Relaxed surfaces of MnNi3 (I4/mmm)

Miller indices refer to the conventional cell with roughly a = 3.5 Å, c = 14.2 Å. A slab's termination, or an adsorbate's site, needn't be the most stable one. Unless it was free, the lattice is the bulk crystal's, which may come from another functional.

A (114) slab (12 Mn and 36 Ni atoms, net moment 70.5 μB), relaxed in r2SCAN:
48
Lattice="5.0353 0 0 2.5177 8.6777 0 0 0 24.5398" pbc="T T F"
Mn 2.518 7.167 7.007
Mn 5.035 2.849 7.063
Ni 1.289 0.67 7.207
Ni 3.746 0.67 7.207
Ni 2.518 2.86 7.206
Ni 3.776 5.014 7.211
Ni 6.294 5.014 7.211
Ni 5.035 7.214 7.227
Mn 2.518 1.396 9.224
Ni 5.035 1.403 9.171
Ni 1.247 3.555 9.19
Ni 3.788 3.555 9.19
Ni 2.518 5.747 9.187
Mn 5.035 5.726 9.22
Ni 3.749 7.897 9.175
Ni 6.321 7.897 9.175
Mn 2.518 4.272 11.23
Mn 2.518 8.622 11.236
Ni 5.035 8.595 11.237
Ni 1.259 2.106 11.251
Ni 3.776 2.106 11.251
Ni 5.035 4.27 11.255
Ni 3.771 6.442 11.25
Ni 6.299 6.442 11.25
Ni 1.259 0.641 13.289
Ni 3.776 0.641 13.289
Ni 2.518 2.829 13.303
Mn 5.035 2.802 13.303
Ni 3.782 4.982 13.289
Ni 6.289 4.982 13.289
Ni 2.518 7.154 13.285
Mn 5.035 7.152 13.31
Mn 2.518 1.35 15.316
Mn 2.518 5.698 15.32
Ni 3.765 7.869 15.349
Ni 6.306 7.869 15.349
Ni 5.035 1.343 15.369
Ni 1.232 3.527 15.365
Ni 3.804 3.527 15.365
Ni 5.035 5.677 15.353
Ni 1.289 2.076 17.333
Ni 3.746 2.076 17.333
Ni 2.518 4.21 17.313
Ni 3.777 6.41 17.329
Ni 6.294 6.41 17.329
Ni 5.035 8.564 17.334
Mn 5.035 4.257 17.533
Mn 2.518 8.575 17.477

A (001) slab (4 Mn and 12 Ni atoms, net moment 23.4 μB), relaxed in r2SCAN with the first 8 atoms held:
16
Lattice="3.5605 0 0 0 3.5605 0 0 0 26.6544" pbc="T T F"
Mn 0 0 10.675
Ni 1.78 1.78 10.687
Ni 1.78 0 12.447
Ni 0 1.78 12.447
Ni 0 0 14.207
Mn 1.78 1.78 14.219
Ni 1.78 0 15.981
Ni 0 1.78 15.981
Mn 0 0 7.078
Ni 1.78 1.78 7.261
Ni 1.78 0 8.905
Ni 0 1.78 8.905
Mn 1.78 1.78 17.746
Ni 0 0 17.779
Ni 1.78 0 19.475
Ni 0 1.78 19.475

A (116) slab (24 Mn and 72 Ni atoms, net moment 142.4 μB), relaxed in r2SCAN:
96
Lattice="5.0353 0 0 0 20.6877 0 0 0 24.6011" pbc="T T F"
Ni 1.26 8.154 7.273
Ni 3.775 8.154 7.273
Mn 2.518 10.294 7.527
Mn 2.518 20.586 7.588
Ni 0 0.123 7.694
Ni 0 10.26 7.664
Ni 1.28 2.087 8.078
Ni 3.756 2.087 8.078
Ni 1.255 12.382 8.08
Ni 3.78 12.382 8.08
Mn 0 4.233 8.293
Mn 0 14.535 8.293
Ni 2.518 4.213 8.499
Ni 2.518 14.529 8.513
Ni 1.284 6.322 8.825
Ni 3.751 6.322 8.825
Ni 1.294 16.632 8.917
Ni 3.741 16.632 8.917
Mn 0 18.789 9.182
Mn 0 8.448 9.347
Ni 2.518 8.468 9.304
Ni 2.518 18.741 9.287
Ni 1.272 0.212 9.734
Ni 3.764 0.212 9.734
Ni 1.269 10.575 9.75
Ni 3.766 10.575 9.75
Ni 0 2.373 10.151
Mn 2.518 2.353 10.179
Ni 0 12.72 10.156
Mn 2.518 12.692 10.186
Ni 1.232 4.488 10.54
Ni 3.803 4.488 10.54
Ni 1.233 14.83 10.56
Ni 3.802 14.83 10.56
Ni 0 6.599 10.978
Mn 2.518 6.619 10.98
Ni 0 16.968 10.986
Mn 2.518 16.965 11.051
Ni 1.244 19.08 11.423
Ni 3.791 19.08 11.423
Ni 1.26 8.742 11.465
Ni 3.775 8.742 11.465
Mn 0 0.514 11.873
Ni 2.518 0.526 11.894
Mn 0 10.866 11.886
Ni 2.518 10.866 11.918
Ni 1.246 2.645 12.293
Ni 3.789 2.645 12.293
Ni 1.246 12.993 12.308
Ni 3.789 12.993 12.308
Mn 0 4.772 12.715
Ni 2.518 4.772 12.683
Mn 0 15.124 12.728
Ni 2.518 15.112 12.707
Ni 1.26 6.896 13.136
Ni 3.775 6.896 13.136
Ni 1.244 17.246 13.178
Ni 3.791 17.246 13.178
Ni 0 9.039 13.623
Mn 2.518 9.019 13.621
Ni 0 19.358 13.615
Mn 2.518 19.361 13.55
Ni 1.233 0.808 14.041
Ni 3.802 0.808 14.041
Ni 1.232 11.15 14.061
Ni 3.803 11.15 14.061
Ni 0 2.918 14.445
Mn 2.518 2.946 14.416
Ni 0 13.266 14.45
Mn 2.518 13.285 14.422
Ni 1.269 5.063 14.851
Ni 3.766 5.063 14.851
Ni 1.272 15.426 14.867
Ni 3.764 15.426 14.867
Mn 0 7.191 15.254
Ni 2.518 7.17 15.297
Ni 2.518 17.585 15.314
Mn 0 17.537 15.419
Ni 1.294 19.693 15.684
Ni 3.741 19.693 15.684
Ni 1.284 9.316 15.776
Ni 3.751 9.316 15.776
Ni 2.518 1.109 16.088
Ni 2.518 11.425 16.102
Mn 0 1.103 16.308
Mn 0 11.405 16.308
Ni 1.255 3.256 16.521
Ni 3.78 3.256 16.521
Ni 1.28 13.552 16.523
Ni 3.756 13.552 16.523
Ni 0 5.378 16.937
Ni 0 15.515 16.907
Mn 2.518 15.74 17.013
Mn 2.518 5.344 17.074
Ni 1.26 7.485 17.329
Ni 3.775 7.485 17.329

A (112) slab (10 Mn and 30 Ni atoms, net moment 58.8 μB), relaxed in r2SCAN with the first 16 atoms held:
40
Lattice="5.0353 0 0 0 7.5024 0 0 0 25.5471" pbc="T T F"
Ni 1.259 5.39 10.698
Ni 3.776 5.39 10.698
Ni 0 3.297 11.288
Mn 2.518 3.308 11.292
Ni 1.259 1.217 11.883
Ni 3.776 1.217 11.883
Ni 0 6.638 12.478
Mn 2.518 6.628 12.475
Ni 1.259 4.545 13.069
Ni 3.776 4.545 13.069
Mn 0 2.463 13.664
Ni 2.518 2.452 13.66
Ni 1.259 0.372 14.255
Ni 3.776 0.372 14.255
Mn 0 5.783 14.846
Ni 2.518 5.793 14.85
Ni 1.253 2.881 7.264
Ni 3.782 2.881 7.264
Mn 2.518 0.781 7.643
Ni 0 0.862 7.815
Ni 1.264 6.256 8.365
Ni 3.771 6.256 8.365
Mn 0 4.186 8.913
Ni 2.518 4.172 8.875
Ni 1.275 2.072 9.511
Ni 3.76 2.072 9.511
Mn 0 7.473 10.117
Ni 2.518 7.493 10.095
Ni 1.267 3.725 15.455
Ni 3.768 3.725 15.455
Ni 0 1.597 16.035
Mn 2.518 1.638 15.994
Ni 1.24 7.009 16.627
Ni 3.795 7.009 16.627
Ni 0 4.946 17.191
Mn 2.518 4.985 17.337
Ni 1.239 2.839 17.751
Ni 3.796 2.839 17.751
Ni 2.518 0.764 18.215
Mn 0 0.724 18.422
